Relaxed structures from a DFT study of the aqueous cleavage of the Ge-Ge bond of Ge(GeH3)(OH)2-GeH3 (a cluster model of germanium) by NH3; 3 further explicit waters

They can include metastable forms and fragments. Learned potentials proposed many of the starting structures.

The reactants' complex (3 Ge, 17 H, 1 N and 5 O atoms, singlet), relaxed in B3LYP-D4 in a continuum of water:
26
pbc="F F F"
O 1.324 -0.404 -0.184
Ge -0.002 -0.187 1.048
O -1.312 0.769 0.195
Ge 1.003 1.174 2.809
Ge -1.058 -2.339 1.523
N 0.374 -2.003 -2.153
O -2.51 -0.586 -1.859
O 2.129 1.982 -1.137
O -0.221 3.211 -0.474
H 1.022 -1.02 -0.935
H -0.992 1.672 -0.054
H -0.096 1.678 3.763
H 1.732 2.378 2.183
H 2.013 0.325 3.604
H -1.792 -2.848 0.268
H 0.021 -3.356 1.934
H -2.07 -2.181 2.674
H -0.587 -1.67 -2.28
H 0.319 -2.993 -1.905
H 1.891 1.079 -0.79
H -2.081 -0.084 -1.121
H -2.889 -1.367 -1.428
H 0.838 -1.95 -3.062
H 2.878 2.273 -0.595
H -0.596 3.598 -1.278
H 0.661 2.85 -0.747

The products' complex (3 Ge, 17 H, 1 N and 5 O atoms, singlet), relaxed in B3LYP-D4 in a continuum of water:
26
pbc="F F F"
O 1.721 -2.59 -1.015
Ge 0.657 -1.239 -0.389
O 1.127 0.375 -1.07
Ge -1.429 -1.691 0.798
Ge -1.986 2.188 -0.914
N -0.29 -1.487 -2.34
O 1.618 2.455 0.778
O 0.826 0.88 2.881
O 1.654 -1.061 1.247
H 2.339 -2.858 -0.317
H 1.36 1.027 -0.371
H -1.208 -2.885 1.747
H -1.841 -0.463 1.626
H -2.551 -2.037 -0.198
H -3.29 3.008 -0.943
H -2.291 0.742 -1.335
H -0.974 2.811 -1.89
H 0.383 -1.34 -3.097
H -1.047 -0.81 -2.467
H -0.69 -2.421 -2.464
H 0.882 3.042 0.545
H 1.323 2.001 1.605
H 1.129 0.1 2.334
H 1.405 0.89 3.658
H 2.584 -0.839 1.08
H -1.41 2.201 0.51

An intermediate (3 Ge, 17 H, 1 N and 5 O atoms, singlet), relaxed in B3LYP-D4 in a continuum of water:
26
pbc="F F F"
O -1.684 -1.622 -0.543
Ge -0.323 -0.815 -1.361
O 1.115 -0.914 -0.294
Ge -0.035 -1.53 -3.671
Ge 2.27 1.99 0.769
N -0.816 1.095 -1.244
O -1.655 -0.952 2.12
O 0.821 -2.02 2.203
O -1.304 1.703 1.464
H -1.747 -1.396 0.42
H 1.534 -0.026 -0.05
H 0.45 -2.983 -3.632
H 1.012 -0.595 -4.29
H -1.397 -1.399 -4.364
H 1.99 3.327 -0.063
H 3.621 2.517 1.437
H 1.34 2.428 2.007
H -1.019 1.366 -0.247
H -0.061 1.701 -1.587
H -1.652 1.292 -1.807
H -0.776 -1.367 2.323
H -2.285 -1.31 2.764
H 0.993 -1.659 1.298
H 1.463 -1.572 2.777
H -1.442 0.787 1.802
H -0.412 1.954 1.768

A reactant or product on its own (2 Ge, 7 H, 1 N and 2 O atoms, singlet), relaxed in B3LYP-D4 in a continuum of water:
12
pbc="F F F"
N -0.497 -1.286 -1.561
Ge -0.476 -0.103 -0.161
O -1.527 1.23 -0.808
O -1.441 -0.847 1.2
Ge 1.723 0.65 0.567
H 0.144 -2.071 -1.438
H -1.427 -1.656 -1.772
H -1.585 1.975 -0.189
H -1.407 -0.305 2.006
H 2.56 -0.575 0.968
H 2.399 1.406 -0.588
H 1.535 1.582 1.775
